Relaxed structures from a DFT study of SbH3 adsorbed on bare Cu(111)

They can include metastable forms and reference structures, such as a clean host or a free molecule. Learned potentials proposed many of the starting structures, and made any amorphous part.

A slab (64 Cu, 3 H and 1 Sb atoms), relaxed in r2SCAN+rVV10 with the first 32 atoms held:
68
Lattice="10.07 0 0 -5.035 8.7209 0 0 0 23" pbc="T T F"
Cu 0 1.454 5
Cu 2.518 1.454 5
Cu 5.035 1.454 5
Cu 7.553 1.454 5
Cu -1.259 3.634 5
Cu 1.259 3.634 5
Cu 3.776 3.634 5
Cu 6.294 3.634 5
Cu -2.518 5.814 5
Cu 0 5.814 5
Cu 2.518 5.814 5
Cu 5.035 5.814 5
Cu -3.776 7.994 5
Cu -1.259 7.994 5
Cu 1.259 7.994 5
Cu 3.776 7.994 5
Cu 1.259 0.727 7.056
Cu 3.776 0.727 7.056
Cu 6.294 0.727 7.056
Cu 8.811 0.727 7.056
Cu 0 2.907 7.056
Cu 2.518 2.907 7.056
Cu 5.035 2.907 7.056
Cu 7.553 2.907 7.056
Cu -1.259 5.087 7.056
Cu 1.259 5.087 7.056
Cu 3.776 5.087 7.056
Cu 6.294 5.087 7.056
Cu -2.518 7.267 7.056
Cu 0 7.267 7.056
Cu 2.518 7.267 7.056
Cu 5.035 7.267 7.056
Cu 2.483 0.018 9.102
Cu 5.001 0.016 9.1
Cu 7.508 0.017 9.107
Cu 10.033 0.024 9.094
Cu 1.22 2.2 9.095
Cu 3.739 2.2 9.096
Cu 6.259 2.203 9.099
Cu 8.774 2.201 9.096
Cu -0.038 4.395 9.113
Cu 2.479 4.379 9.098
Cu 4.998 4.381 9.103
Cu 7.516 4.379 9.098
Cu -1.29 6.56 9.099
Cu 1.22 6.562 9.092
Cu 3.741 6.563 9.098
Cu 6.257 6.562 9.095
Cu -0.048 1.48 11.131
Cu 2.468 1.483 11.13
Cu 4.989 1.488 11.128
Cu 7.507 1.482 11.135
Cu -1.309 3.656 11.132
Cu 1.216 3.655 11.129
Cu 3.732 3.656 11.134
Cu 6.246 3.659 11.136
Cu -2.576 5.832 11.123
Cu 2.491 5.829 11.12
Cu 4.992 5.839 11.134
Cu -3.828 8.021 11.128
Cu -1.317 8.03 11.136
Cu 1.217 8.027 11.148
Cu 3.734 8.021 11.128
Cu -0.047 5.837 11.161
Sb 0.129 7.021 13.501
H -1.142 7.829 14.299
H 1.383 7.79 14.364
H 0.09 5.637 14.501

A slab (64 Cu, 3 H and 1 Sb atoms), relaxed in r2SCAN+rVV10 with the first 32 atoms held:
68
Lattice="10.07 0 0 -5.035 8.7209 0 0 0 23" pbc="T T F"
Cu 0 1.454 5
Cu 2.518 1.454 5
Cu 5.035 1.454 5
Cu 7.553 1.454 5
Cu -1.259 3.634 5
Cu 1.259 3.634 5
Cu 3.776 3.634 5
Cu 6.294 3.634 5
Cu -2.518 5.814 5
Cu 0 5.814 5
Cu 2.518 5.814 5
Cu 5.035 5.814 5
Cu -3.776 7.994 5
Cu -1.259 7.994 5
Cu 1.259 7.994 5
Cu 3.776 7.994 5
Cu 1.259 0.727 7.056
Cu 3.776 0.727 7.056
Cu 6.294 0.727 7.056
Cu 8.811 0.727 7.056
Cu 0 2.907 7.056
Cu 2.518 2.907 7.056
Cu 5.035 2.907 7.056
Cu 7.553 2.907 7.056
Cu -1.259 5.087 7.056
Cu 1.259 5.087 7.056
Cu 3.776 5.087 7.056
Cu 6.294 5.087 7.056
Cu -2.518 7.267 7.056
Cu 0 7.267 7.056
Cu 2.518 7.267 7.056
Cu 5.035 7.267 7.056
Cu 2.482 0.014 9.1
Cu 5.009 0.013 9.1
Cu 7.519 0.031 9.1
Cu 10.032 0.02 9.088
Cu 1.22 2.203 9.098
Cu 3.742 2.2 9.098
Cu 6.265 2.199 9.084
Cu 8.779 2.218 9.106
Cu -0.053 4.381 9.124
Cu 2.475 4.381 9.099
Cu 5.016 4.37 9.114
Cu 7.525 4.39 9.12
Cu -1.291 6.552 9.118
Cu 1.22 6.552 9.092
Cu 3.745 6.563 9.083
Cu 6.273 6.551 9.116
Cu -0.029 1.462 11.12
Cu 2.47 1.482 11.138
Cu 4.972 1.469 11.117
Cu 7.499 1.454 11.147
Cu 1.222 3.642 11.134
Cu 3.724 3.652 11.135
Cu 2.507 5.835 11.113
Cu 4.973 5.831 11.124
Cu -3.836 8.038 11.128
Cu 1.228 8.028 11.114
Cu 3.732 8.018 11.12
Cu -1.305 8.054 11.11
Cu -1.303 3.63 11.25
Cu 6.223 3.631 11.158
Cu -2.61 5.879 11.202
Cu 0.02 5.862 11.156
H 7.46 2.839 12.088
H 0.036 6.458 12.735
H -2.576 6.174 12.86
Sb -1.128 5.12 13.378

A slab (64 Cu, 3 H and 1 Sb atoms), relaxed in rev-vdW-DF2 with the first 32 atoms held:
68
Lattice="10.204 0 0 -5.102 8.8369 0 0 0 23.3059" pbc="T T F"
Cu 0 1.473 5.066
Cu 2.551 1.473 5.066
Cu 5.102 1.473 5.066
Cu 7.653 1.473 5.066
Cu -1.276 3.682 5.066
Cu 1.276 3.682 5.066
Cu 3.826 3.682 5.066
Cu 6.378 3.682 5.066
Cu -2.551 5.891 5.066
Cu 0 5.891 5.066
Cu 2.551 5.891 5.066
Cu 5.102 5.891 5.066
Cu -3.826 8.1 5.066
Cu -1.276 8.1 5.066
Cu 1.276 8.1 5.066
Cu 3.826 8.1 5.066
Cu 1.276 0.737 7.15
Cu 3.826 0.737 7.15
Cu 6.378 0.737 7.15
Cu 8.928 0.737 7.15
Cu 0 2.946 7.15
Cu 2.551 2.946 7.15
Cu 5.102 2.946 7.15
Cu 7.653 2.946 7.15
Cu -1.276 5.155 7.15
Cu 1.276 5.155 7.15
Cu 3.826 5.155 7.15
Cu 6.378 5.155 7.15
Cu -2.551 7.364 7.15
Cu 0 7.364 7.15
Cu 2.552 7.364 7.15
Cu 5.102 7.364 7.15
Cu 2.526 0.015 9.226
Cu 5.059 0.016 9.225
Cu 7.62 0.022 9.212
Cu 10.168 0.022 9.212
Cu 1.239 2.229 9.212
Cu 3.792 2.227 9.216
Cu 6.346 2.231 9.213
Cu 8.893 2.229 9.215
Cu -0.035 4.436 9.212
Cu 2.516 4.438 9.217
Cu 5.068 4.438 9.219
Cu 7.618 4.435 9.213
Cu 1.24 6.648 9.215
Cu 3.793 6.648 9.217
Cu 6.345 6.648 9.217
Cu -1.312 6.657 9.226
Cu -0.044 1.498 11.276
Cu 2.502 1.514 11.267
Cu 5.068 1.513 11.264
Cu 7.612 1.498 11.279
Cu -1.318 3.704 11.279
Cu 1.233 3.706 11.28
Cu 3.784 3.71 11.282
Cu 6.335 3.706 11.285
Cu -2.603 5.901 11.267
Cu -0.033 5.9 11.265
Cu 2.512 5.914 11.279
Cu 5.056 5.914 11.282
Cu -3.887 8.122 11.265
Cu -1.317 8.124 11.325
Cu 1.252 8.124 11.267
Cu 3.784 8.126 11.281
Sb -1.303 8.123 13.877
H 4.291 0.671 14.766
H -0.344 7.007 14.764
H -2.743 7.852 14.776

A slab (64 Cu, 3 H and 1 Sb atoms), relaxed in vdW-DF2 with the first 32 atoms held:
68
Lattice="10.6168 0 0 -5.3084 9.1944 0 0 0 24.2489" pbc="T T F"
Cu 0 1.533 5.271
Cu 2.655 1.533 5.271
Cu 5.308 1.533 5.271
Cu 7.963 1.533 5.271
Cu -1.327 3.831 5.271
Cu 1.327 3.831 5.271
Cu 3.981 3.831 5.271
Cu 6.636 3.831 5.271
Cu -2.655 6.13 5.271
Cu 0 6.13 5.271
Cu 2.655 6.13 5.271
Cu 5.308 6.13 5.271
Cu -3.981 8.428 5.271
Cu -1.327 8.428 5.271
Cu 1.327 8.428 5.271
Cu 3.981 8.428 5.271
Cu 1.327 0.766 7.439
Cu 3.981 0.766 7.439
Cu 6.636 0.766 7.439
Cu 9.289 0.766 7.439
Cu 0 3.065 7.439
Cu 2.655 3.065 7.439
Cu 5.308 3.065 7.439
Cu 7.963 3.065 7.439
Cu -1.327 5.363 7.439
Cu 1.327 5.363 7.439
Cu 3.981 5.363 7.439
Cu 6.636 5.363 7.439
Cu -2.655 7.662 7.439
Cu 0 7.662 7.439
Cu 2.655 7.662 7.439
Cu 5.308 7.662 7.439
Cu 2.643 0.007 9.609
Cu 5.268 0.008 9.61
Cu 7.939 0.017 9.578
Cu 10.589 0.018 9.578
Cu 1.298 2.313 9.578
Cu 3.956 2.313 9.582
Cu 6.614 2.315 9.579
Cu 9.263 2.314 9.586
Cu -0.027 4.609 9.578
Cu 2.628 4.611 9.587
Cu 5.283 4.612 9.588
Cu 7.938 4.608 9.579
Cu -1.354 6.926 9.61
Cu 1.302 6.91 9.581
Cu 3.956 6.911 9.587
Cu 6.611 6.91 9.582
Cu -0.029 1.549 11.738
Cu 7.939 1.548 11.741
Cu 2.618 1.571 11.718
Cu 5.292 1.57 11.716
Cu -1.353 3.844 11.741
Cu 1.3 3.845 11.743
Cu 6.61 3.846 11.745
Cu 3.954 3.851 11.744
Cu -2.694 6.126 11.719
Cu -0.012 6.123 11.714
Cu 2.632 6.143 11.742
Cu 5.277 6.143 11.744
Cu -4.034 8.44 11.715
Cu 1.326 8.442 11.718
Cu 3.955 8.445 11.743
Cu -1.352 8.443 11.842
Sb -1.353 8.444 14.633
H -0.457 7.279 15.547
H 4.52 0.605 15.551
H -2.805 8.252 15.555

A slab (64 Cu, 3 H and 1 Sb atoms), relaxed in RPBE with the first 32 atoms held:
68
Lattice="10.3882 0 0 -5.1941 8.9965 0 0 0 23.7268" pbc="T T F"
Cu 0 1.5 5.158
Cu 2.598 1.5 5.158
Cu 5.194 1.5 5.158
Cu 7.792 1.5 5.158
Cu -1.299 3.749 5.158
Cu 1.299 3.749 5.158
Cu 3.895 3.749 5.158
Cu 6.493 3.749 5.158
Cu -2.598 5.998 5.158
Cu 0 5.998 5.158
Cu 2.598 5.998 5.158
Cu 5.194 5.998 5.158
Cu -3.895 8.247 5.158
Cu -1.299 8.247 5.158
Cu 1.299 8.247 5.158
Cu 3.895 8.247 5.158
Cu 1.299 0.75 7.279
Cu 3.895 0.75 7.279
Cu 6.493 0.75 7.279
Cu 9.089 0.75 7.279
Cu 0 2.999 7.279
Cu 2.598 2.999 7.279
Cu 5.194 2.999 7.279
Cu 7.792 2.999 7.279
Cu -1.299 5.248 7.279
Cu 1.299 5.248 7.279
Cu 3.895 5.248 7.279
Cu 6.493 5.248 7.279
Cu -2.598 7.497 7.279
Cu 0 7.497 7.279
Cu 2.598 7.497 7.279
Cu 5.194 7.497 7.279
Cu 2.574 0.013 9.399
Cu 5.145 0.015 9.397
Cu 7.756 0.022 9.374
Cu 10.352 0.022 9.374
Cu 1.262 2.269 9.373
Cu 3.86 2.268 9.378
Cu 6.459 2.271 9.374
Cu 9.053 2.27 9.376
Cu -0.037 4.518 9.374
Cu 2.561 4.518 9.379
Cu 5.159 4.519 9.381
Cu 7.755 4.517 9.375
Cu -1.336 6.782 9.398
Cu 1.262 6.769 9.378
Cu 3.86 6.769 9.379
Cu 6.459 6.769 9.378
Cu -0.046 1.526 11.467
Cu 2.546 1.543 11.462
Cu 5.158 1.542 11.459
Cu 7.749 1.526 11.47
Cu -1.343 3.772 11.471
Cu 1.254 3.773 11.472
Cu 3.851 3.778 11.474
Cu 6.449 3.774 11.476
Cu -2.652 6.008 11.461
Cu -0.034 6.007 11.459
Cu 2.557 6.021 11.472
Cu 5.146 6.021 11.474
Cu -3.959 8.269 11.46
Cu 1.274 8.271 11.46
Cu 3.851 8.273 11.472
Cu -1.342 8.272 11.568
Sb -1.333 8.267 14.196
H 4.426 0.621 15.102
H -0.435 7.104 15.094
H -2.779 8.072 15.111

The free adsorbate (3 H and 1 Sb atoms), relaxed in rev-vdW-DF2:
4
pbc="F F F"
Sb 0.384 0.114 0.619
H 0.419 -1.343 -0.303
H -1.337 0.173 0.504
H 0.534 1.055 -0.819

The free adsorbate (3 H and 1 Sb atoms), relaxed in vdW-DF2:
4
pbc="F F F"
Sb 0.384 0.114 0.618
H 0.424 -1.356 -0.304
H -1.349 0.175 0.511
H 0.541 1.067 -0.825

The free adsorbate (3 H and 1 Sb atoms), relaxed in RPBE:
4
pbc="F F F"
Sb 0.383 0.114 0.618
H 0.422 -1.349 -0.303
H -1.342 0.174 0.507
H 0.537 1.06 -0.822

A slab (64 Cu, 3 H and 1 Sb atoms), relaxed in rev-vdW-DF2 with the first 32 atoms held:
68
Lattice="10.204 0 0 -5.102 8.8369 0 0 0 23.3059" pbc="T T F"
Cu 0 1.473 5.066
Cu 2.551 1.473 5.066
Cu 5.102 1.473 5.066
Cu 7.653 1.473 5.066
Cu -1.276 3.682 5.066
Cu 1.276 3.682 5.066
Cu 3.826 3.682 5.066
Cu 6.378 3.682 5.066
Cu -2.551 5.891 5.066
Cu 0 5.891 5.066
Cu 2.551 5.891 5.066
Cu 5.102 5.891 5.066
Cu -3.826 8.1 5.066
Cu -1.276 8.1 5.066
Cu 1.276 8.1 5.066
Cu 3.826 8.1 5.066
Cu 1.276 0.737 7.15
Cu 3.826 0.737 7.15
Cu 6.378 0.737 7.15
Cu 8.928 0.737 7.15
Cu 0 2.946 7.15
Cu 2.551 2.946 7.15
Cu 5.102 2.946 7.15
Cu 7.653 2.946 7.15
Cu -1.276 5.155 7.15
Cu 1.276 5.155 7.15
Cu 3.826 5.155 7.15
Cu 6.378 5.155 7.15
Cu -2.551 7.364 7.15
Cu 0 7.364 7.15
Cu 2.552 7.364 7.15
Cu 5.102 7.364 7.15
Cu 2.519 0.017 9.215
Cu 5.07 0.017 9.208
Cu 7.622 0.022 9.214
Cu 10.173 0.017 9.196
Cu 1.242 2.248 9.24
Cu 3.797 2.229 9.221
Cu 6.342 2.232 9.216
Cu 8.892 2.236 9.227
Cu -0.047 4.431 9.231
Cu 2.522 4.44 9.197
Cu 5.08 4.437 9.209
Cu -1.301 6.634 9.25
Cu 1.245 6.649 9.199
Cu 3.779 6.639 9.234
Cu 6.36 6.639 9.226
Cu 7.629 4.443 9.252
Cu -0.031 1.476 11.268
Cu 2.511 1.5 11.284
Cu 5.046 1.486 11.276
Cu 7.596 1.473 11.272
Cu -1.295 3.656 11.329
Cu 1.254 3.705 11.319
Cu 3.785 3.696 11.262
Cu 6.291 3.681 11.283
Cu -0.013 5.94 11.305
Cu 2.517 5.927 11.32
Cu 5.04 5.922 11.264
Cu -2.589 5.972 11.344
Cu -3.878 8.147 11.269
Cu -1.312 8.15 11.274
Cu 1.233 8.145 11.263
Cu 3.786 8.13 11.27
H 1.264 5.19 12.239
H -2.349 6.05 13.034
H -1.134 3.753 13.056
Sb 7.374 4.311 13.533

A slab (64 Cu, 3 H and 1 Sb atoms), relaxed in vdW-DF2 with the first 32 atoms held:
68
Lattice="10.6168 0 0 -5.3084 9.1944 0 0 0 24.2489" pbc="T T F"
Cu 0 1.533 5.271
Cu 2.655 1.533 5.271
Cu 5.308 1.533 5.271
Cu 7.963 1.533 5.271
Cu -1.327 3.831 5.271
Cu 1.327 3.831 5.271
Cu 3.981 3.831 5.271
Cu 6.636 3.831 5.271
Cu -2.655 6.13 5.271
Cu 0 6.13 5.271
Cu 2.655 6.13 5.271
Cu 5.308 6.13 5.271
Cu -3.981 8.428 5.271
Cu -1.327 8.428 5.271
Cu 1.327 8.428 5.271
Cu 3.981 8.428 5.271
Cu 1.327 0.766 7.439
Cu 3.981 0.766 7.439
Cu 6.636 0.766 7.439
Cu 9.289 0.766 7.439
Cu 0 3.065 7.439
Cu 2.655 3.065 7.439
Cu 5.308 3.065 7.439
Cu 7.963 3.065 7.439
Cu -1.327 5.363 7.439
Cu 1.327 5.363 7.439
Cu 3.981 5.363 7.439
Cu 6.636 5.363 7.439
Cu -2.655 7.662 7.439
Cu 0 7.662 7.439
Cu 2.655 7.662 7.439
Cu 5.308 7.662 7.439
Cu 2.628 0.017 9.576
Cu 5.283 0.013 9.57
Cu 7.942 0.019 9.572
Cu 10.593 0.013 9.557
Cu 1.303 2.343 9.613
Cu 3.959 2.311 9.584
Cu 6.61 2.332 9.598
Cu 9.259 2.325 9.603
Cu -0.047 4.602 9.609
Cu 2.63 4.615 9.562
Cu 5.309 4.608 9.588
Cu 7.944 4.619 9.648
Cu -1.346 6.887 9.638
Cu 1.306 6.916 9.56
Cu 3.93 6.9 9.601
Cu 6.631 6.901 9.6
Cu -0.011 1.522 11.722
Cu 5.263 1.535 11.727
Cu 7.926 1.505 11.714
Cu 2.626 1.554 11.743
Cu 3.961 3.83 11.703
Cu 5.243 6.164 11.704
Cu 3.955 8.447 11.728
Cu -4.021 8.473 11.721
Cu -1.349 8.476 11.726
Cu 1.299 8.477 11.711
Cu -1.327 3.781 11.797
Cu 1.324 3.831 11.79
Cu 6.559 3.817 11.797
Cu -2.681 6.227 11.826
Cu 0.005 6.191 11.76
Cu 2.646 6.165 11.8
H 1.312 5.384 12.639
H -2.56 6.135 13.65
H -1.321 3.919 13.664
Sb 7.634 4.437 14.178

A slab (64 Cu, 3 H and 1 Sb atoms), relaxed in RPBE with the first 32 atoms held:
68
Lattice="10.3882 0 0 -5.1941 8.9965 0 0 0 23.7268" pbc="T T F"
Cu 0 1.5 5.158
Cu 2.598 1.5 5.158
Cu 5.194 1.5 5.158
Cu 7.792 1.5 5.158
Cu -1.299 3.749 5.158
Cu 1.299 3.749 5.158
Cu 3.895 3.749 5.158
Cu 6.493 3.749 5.158
Cu -2.598 5.998 5.158
Cu 0 5.998 5.158
Cu 2.598 5.998 5.158
Cu 5.194 5.998 5.158
Cu -3.895 8.247 5.158
Cu -1.299 8.247 5.158
Cu 1.299 8.247 5.158
Cu 3.895 8.247 5.158
Cu 1.299 0.75 7.279
Cu 3.895 0.75 7.279
Cu 6.493 0.75 7.279
Cu 9.089 0.75 7.279
Cu 0 2.999 7.279
Cu 2.598 2.999 7.279
Cu 5.194 2.999 7.279
Cu 7.792 2.999 7.279
Cu -1.299 5.248 7.279
Cu 1.299 5.248 7.279
Cu 3.895 5.248 7.279
Cu 6.493 5.248 7.279
Cu -2.598 7.497 7.279
Cu 0 7.497 7.279
Cu 2.598 7.497 7.279
Cu 5.194 7.497 7.279
Cu 2.565 0.018 9.377
Cu 5.162 0.016 9.369
Cu 7.76 0.024 9.375
Cu 10.357 0.017 9.358
Cu 1.265 2.291 9.405
Cu 3.866 2.269 9.382
Cu 6.457 2.277 9.384
Cu 9.053 2.279 9.396
Cu -0.051 4.509 9.397
Cu 2.568 4.519 9.358
Cu 5.176 4.515 9.377
Cu 7.767 4.523 9.421
Cu -1.326 6.75 9.422
Cu 1.267 6.77 9.36
Cu 3.846 6.758 9.397
Cu 6.478 6.757 9.394
Cu -0.03 1.503 11.461
Cu 2.557 1.527 11.476
Cu 5.138 1.512 11.468
Cu 7.735 1.496 11.466
Cu -1.32 3.722 11.545
Cu 6.41 3.749 11.498
Cu 1.278 3.777 11.517
Cu 3.857 3.76 11.452
Cu -0.003 6.045 11.503
Cu 2.559 6.031 11.519
Cu 5.128 6.03 11.457
Cu -3.947 8.294 11.461
Cu -1.335 8.296 11.468
Cu 1.256 8.293 11.454
Cu 3.854 8.275 11.462
Cu -2.636 6.078 11.561
H 1.289 5.281 12.425
H -1.184 3.843 13.309
H -2.409 6.122 13.289
Sb 7.514 4.391 13.78
